Relaxed structures: RbHPo

In RbHPo, a fraction x of the Rb atoms was replaced by Cs. Every composition used one cell of 12 atoms with 4 of these sites, and the atoms and the lattice relaxed.

RbHPo (Amm2), relaxed in r2SCAN:
{"group": "Amm2", "cell": {"a": 6.501, "b": 6.11, "c": 10.295}, "sites": [["H", "4d", 0, 0.0615, 0.6967], ["Po", "4c", 0.2498, 0, 0.3309], ["Rb", "2a", 0, 0, 0.9929], ["Rb", "2b", 0.5, 0, 0.6678]]}

RbHPo (Amm2), relaxed in PBEsol:
{"group": "Amm2", "cell": {"a": 6.402, "b": 5.995, "c": 10.183}, "sites": [["H", "4d", 0, 0.0646, 0.7001], ["Po", "4c", 0.2495, 0, 0.3289], ["Rb", "2a", 0, 0, 0.9924], ["Rb", "2b", 0.5, 0, 0.6654]]}

CsRbH2Po2 (Amm2), relaxed in r2SCAN:
{"group": "Amm2", "cell": {"a": 6.503, "b": 6.217, "c": 10.688}, "sites": [["Cs", "2a", 0, 0, 0.9973], ["H", "4d", 0, 0.0604, 0.694], ["Po", "4c", 0.2531, 0, 0.332], ["Rb", "2b", 0.5, 0, 0.6665]]}

CsRbH2Po2 (Amm2), relaxed in PBEsol:
{"group": "Amm2", "cell": {"a": 6.395, "b": 6.085, "c": 10.537}, "sites": [["Cs", "2a", 0, 0, 0.9957], ["H", "4d", 0, 0.0636, 0.6991], ["Po", "4c", 0.2507, 0, 0.3292], ["Rb", "2b", 0.5, 0, 0.6636]]}

Cs3RbH4Po4 (Imm2), relaxed in PBEsol:
{"group": "Imm2", "cell": {"a": 6.134, "b": 12.787, "c": 10.656}, "sites": [["Cs", "2a", 0, 0, 0.3379], ["Cs", "4d", 0, 0.2535, 0.0054], ["H", "8e", 0.0632, 0.2523, 0.2983], ["Po", "4d", 0, 0.1245, 0.6781], ["Po", "4d", 0, 0.375, 0.6662], ["Rb", "2b", 0, 0.5, 0.3382]]}

CsHPo (Amm2), relaxed in r2SCAN:
{"group": "Amm2", "cell": {"a": 6.51, "b": 6.339, "c": 10.947}, "sites": [["Cs", "2a", 0, 0, 0.9961], ["Cs", "2b", 0.5, 0, 0.6637], ["H", "4d", 0, 0.0593, 0.6982], ["Po", "4c", 0.2501, 0, 0.3298]]}

CsHPo (Amm2), relaxed in PBEsol:
{"group": "Amm2", "cell": {"a": 6.397, "b": 6.179, "c": 10.77}, "sites": [["Cs", "2a", 0, 0, 0.0055], ["Cs", "2b", 0.5, 0, 0.3396], ["H", "4d", 0, 0.0627, 0.2963], ["Po", "4c", 0.25, 0, 0.6732]]}
